Relaxed structures: P63/mmc Mg(0001) on P63mc PbI2(0001) [4H polytype]

19 cells of Mg(0001) on 9 of PbI2(0001), with [8-1-70] along [11-20]; the film is strained by +0.1% and +0.1% in the plane and +0.1% along its normal. The learned potential PET-MAD placed the film on the substrate, for up to three pairs of terminations. DFT then relaxed up to 6 Å on each side of the interface, with the rest of the substrate held and the rest of the film rigid, and the same atoms of each slab alone.

The interface (I72Mg95Pb36), relaxed in r2SCAN+rVV10:
203
Lattice="13.7091 0 0 -6.8545 11.8724 0 0 0 51.84" pbc="T T F"
I -0.002 2.634 6.506
I 4.567 2.634 6.506
I 9.137 2.634 6.506
I -2.287 6.591 6.506
I 2.283 6.591 6.506
I 6.852 6.591 6.506
I -4.572 10.549 6.506
I -0.002 10.549 6.506
I 4.567 10.549 6.506
Pb 2.284 1.314 8.391
Pb 6.854 1.314 8.391
Pb 11.424 1.314 8.391
Pb -0.001 5.272 8.391
Pb 4.569 5.272 8.391
Pb 9.139 5.272 8.391
Pb -2.286 9.229 8.391
Pb 2.284 9.229 8.391
Pb 6.854 9.229 8.391
I 2.281 3.953 10.269
I 6.851 3.953 10.269
I 11.421 3.953 10.269
I -0.004 7.91 10.269
I 4.566 7.91 10.269
I 9.136 7.91 10.269
I -2.289 11.868 10.269
I 2.281 11.868 10.269
I 6.851 11.868 10.269
I 2.285 1.319 13.597
I 6.855 1.319 13.597
I 11.424 1.319 13.597
I 0 5.277 13.597
I 4.57 5.277 13.597
I 9.139 5.277 13.597
I -2.285 9.234 13.597
I 2.285 9.234 13.597
I 6.855 9.234 13.597
Pb 0 2.638 15.479
Pb 4.57 2.638 15.479
Pb 9.139 2.638 15.479
Pb -2.285 6.596 15.479
Pb 2.285 6.596 15.479
Pb 6.855 6.596 15.479
Pb -4.57 10.553 15.479
Pb 0 10.553 15.479
Pb 4.57 10.553 15.479
I 0 0 17.36
I 4.57 0 17.36
I 9.139 0 17.36
I -2.285 3.958 17.36
I 2.285 3.958 17.36
I 6.855 3.958 17.36
I -4.57 7.915 17.36
I 0 7.915 17.36
I 4.57 7.915 17.36
I 0 2.638 20.658
I 4.57 2.638 20.658
I 9.139 2.638 20.658
I -2.285 6.596 20.658
I 2.285 6.596 20.658
I 6.855 6.596 20.658
I -4.57 10.553 20.658
I 0 10.553 20.658
I 4.57 10.553 20.658
Pb 2.285 1.319 22.54
Pb 6.855 1.319 22.54
Pb 11.424 1.319 22.54
Pb 0 5.277 22.54
Pb 4.57 5.277 22.54
Pb 9.139 5.277 22.54
Pb -2.285 9.234 22.54
Pb 2.285 9.234 22.54
Pb 6.855 9.234 22.54
I 0 0 24.421
I 4.57 0 24.421
I 9.139 0 24.421
I -2.285 3.958 24.421
I 2.285 3.958 24.421
I 6.855 3.958 24.421
I -4.57 7.915 24.421
I 0 7.915 24.421
I 4.57 7.915 24.421
I 6.841 1.328 27.641
I 11.436 1.323 27.645
I 9.134 5.27 27.637
I -2.285 9.222 27.635
I 2.291 9.222 27.631
I 6.874 9.238 27.641
I 2.288 1.323 27.667
I -0.001 5.252 27.655
I 4.563 5.272 27.651
Pb -0.004 2.629 29.538
Pb 4.576 2.641 29.533
Pb 9.137 2.634 29.51
Pb -2.291 6.589 29.51
Pb 2.28 6.597 29.518
Pb 6.856 6.596 29.506
Pb -4.557 10.543 29.521
Pb 0.004 10.549 29.495
Pb 4.571 10.546 29.503
I 2.282 3.966 31.435
I 6.872 3.97 31.423
I 11.405 3.95 31.428
I -0.016 7.923 31.414
I 4.568 7.918 31.413
I 9.141 7.902 31.42
I 6.859 11.838 31.426
I -2.256 11.866 31.424
I 2.287 11.858 31.408
Mg 10.871 0.515 34.947
Mg 10.501 3.632 34.91
Mg 2.207 4.261 34.891
Mg 7.626 4.891 34.923
Mg 4.737 6.127 34.948
Mg -3.558 6.755 34.939
Mg 7.254 8.008 34.946
Mg -1.045 8.636 34.924
Mg 4.371 9.265 34.93
Mg 1.486 10.503 34.937
Mg 6.9 11.127 34.898
Mg -1.393 11.758 34.907
Mg 2.567 1.136 34.96
Mg 7.98 1.76 34.952
Mg -0.315 2.387 34.965
Mg 5.092 3.007 34.959
Mg -0.673 5.512 34.957
Mg 1.852 7.382 34.953
Mg -3.924 9.887 34.957
Mg 9.064 0.313 37.56
Mg 0.762 0.933 37.563
Mg 6.175 1.563 37.567
Mg 11.585 2.197 37.567
Mg 3.286 2.823 37.564
Mg 8.703 3.443 37.562
Mg 0.412 4.066 37.565
Mg 5.822 4.688 37.564
Mg -2.482 5.309 37.562
Mg 2.929 5.935 37.564
Mg 8.342 6.567 37.564
Mg 0.042 7.196 37.563
Mg 5.451 7.816 37.562
Mg -2.843 8.437 37.566
Mg 2.571 9.065 37.568
Mg 7.979 9.692 37.565
Mg -0.318 10.315 37.561
Mg 5.1 10.94 37.562
Mg -3.196 11.565 37.562
Mg 10.861 0.517 40.172
Mg 2.563 1.142 40.172
Mg 7.975 1.767 40.172
Mg -0.323 2.392 40.172
Mg 5.089 3.017 40.172
Mg 10.5 3.642 40.172
Mg 2.203 4.266 40.172
Mg 7.614 4.891 40.172
Mg -0.684 5.516 40.172
Mg 4.728 6.141 40.172
Mg -3.57 6.766 40.172
Mg 1.842 7.391 40.172
Mg 7.253 8.016 40.172
Mg -1.044 8.64 40.172
Mg 4.367 9.265 40.172
Mg -3.93 9.89 40.172
Mg 1.481 10.515 40.172
Mg 6.892 11.14 40.172
Mg -1.405 11.765 40.172
Mg 9.058 0.305 42.767
Mg 0.76 0.93 42.767
Mg 6.171 1.555 42.767
Mg 11.583 2.18 42.767
Mg 3.285 2.805 42.767
Mg 8.697 3.43 42.767
Mg 0.399 4.054 42.767
Mg 5.811 4.679 42.767
Mg -2.487 5.304 42.767
Mg 2.925 5.929 42.767
Mg 8.336 6.554 42.767
Mg 0.039 7.179 42.767
Mg 5.45 7.804 42.767
Mg -2.848 8.428 42.767
Mg 2.564 9.053 42.767
Mg 7.975 9.678 42.767
Mg -0.322 10.303 42.767
Mg 5.089 10.928 42.767
Mg -3.208 11.553 42.767
Mg 10.861 0.517 45.383
Mg 2.564 1.142 45.383
Mg 7.975 1.767 45.383
Mg -0.322 2.392 45.383
Mg 5.089 3.017 45.383
Mg 10.501 3.642 45.383
Mg 2.203 4.266 45.383
Mg 7.615 4.891 45.383
Mg -0.683 5.516 45.383
Mg 4.728 6.141 45.383
Mg -3.569 6.766 45.383
Mg 1.842 7.391 45.383
Mg 7.254 8.016 45.383
Mg -1.044 8.64 45.383
Mg 4.368 9.265 45.383
Mg -3.93 9.89 45.383
Mg 1.482 10.515 45.383
Mg 6.893 11.14 45.383
Mg -1.405 11.765 45.383

The strained slab of P63/mmc Mg(0001) alone (Mg95), relaxed in r2SCAN+rVV10:
95
Lattice="13.7091 0 0 -6.8545 11.8724 0 0 0 24" pbc="T T F"
Mg 10.866 0.517 6.793
Mg 2.569 1.142 6.792
Mg 7.98 1.766 6.79
Mg -0.318 2.391 6.792
Mg 5.094 3.017 6.792
Mg 10.505 3.642 6.792
Mg 2.209 4.265 6.79
Mg 7.62 4.89 6.793
Mg -0.679 5.516 6.792
Mg 4.736 6.142 6.79
Mg -3.564 6.765 6.793
Mg 1.847 7.39 6.792
Mg 7.255 8.014 6.795
Mg -1.041 8.641 6.793
Mg 4.371 9.265 6.793
Mg -3.928 9.889 6.794
Mg 1.484 10.516 6.793
Mg 6.897 11.139 6.793
Mg -1.4 11.764 6.792
Mg 9.062 0.305 9.408
Mg 0.764 0.93 9.406
Mg 6.176 1.556 9.407
Mg 11.587 2.179 9.409
Mg 3.289 2.805 9.409
Mg 8.701 3.429 9.408
Mg 0.403 4.054 9.408
Mg 5.816 4.68 9.408
Mg -2.482 5.303 9.408
Mg 2.93 5.928 9.407
Mg 8.34 6.555 9.408
Mg 0.043 7.179 9.406
Mg 5.453 7.804 9.41
Mg -2.844 8.429 9.409
Mg 2.567 9.053 9.408
Mg 7.979 9.679 9.409
Mg -0.319 10.303 9.409
Mg 5.093 10.928 9.409
Mg -3.204 11.553 9.408
Mg 10.866 0.516 11.999
Mg 2.568 1.141 11.999
Mg 7.979 1.766 11.999
Mg -0.318 2.391 11.999
Mg 5.093 3.016 11.999
Mg 10.505 3.64 11.999
Mg 2.207 4.265 11.999
Mg 7.619 4.89 11.999
Mg -0.679 5.515 11.999
Mg 4.733 6.14 11.999
Mg -3.565 6.765 11.999
Mg 1.847 7.39 11.999
Mg 7.258 8.014 11.999
Mg -1.04 8.639 11.999
Mg 4.372 9.264 11.999
Mg -3.926 9.889 11.999
Mg 1.486 10.514 11.999
Mg 6.897 11.139 11.999
Mg -1.4 11.764 11.999
Mg 9.063 0.304 14.594
Mg 0.765 0.929 14.594
Mg 6.176 1.554 14.594
Mg 11.588 2.179 14.594
Mg 3.29 2.804 14.594
Mg 8.702 3.428 14.594
Mg 0.404 4.053 14.594
Mg 5.816 4.678 14.594
Mg -2.482 5.303 14.594
Mg 2.929 5.928 14.594
Mg 8.341 6.553 14.594
Mg 0.043 7.178 14.594
Mg 5.455 7.803 14.594
Mg -2.843 8.427 14.594
Mg 2.569 9.052 14.594
Mg 7.98 9.677 14.594
Mg -0.317 10.302 14.594
Mg 5.094 10.927 14.594
Mg -3.204 11.552 14.594
Mg 10.866 0.516 17.21
Mg 2.569 1.141 17.21
Mg 7.98 1.766 17.21
Mg -0.318 2.391 17.21
Mg 5.094 3.016 17.21
Mg 10.506 3.64 17.21
Mg 2.208 4.265 17.21
Mg 7.619 4.89 17.21
Mg -0.678 5.515 17.21
Mg 4.733 6.14 17.21
Mg -3.564 6.765 17.21
Mg 1.847 7.39 17.21
Mg 7.259 8.014 17.21
Mg -1.039 8.639 17.21
Mg 4.373 9.264 17.21
Mg -3.925 9.889 17.21
Mg 1.486 10.514 17.21
Mg 6.898 11.139 17.21
Mg -1.4 11.764 17.21
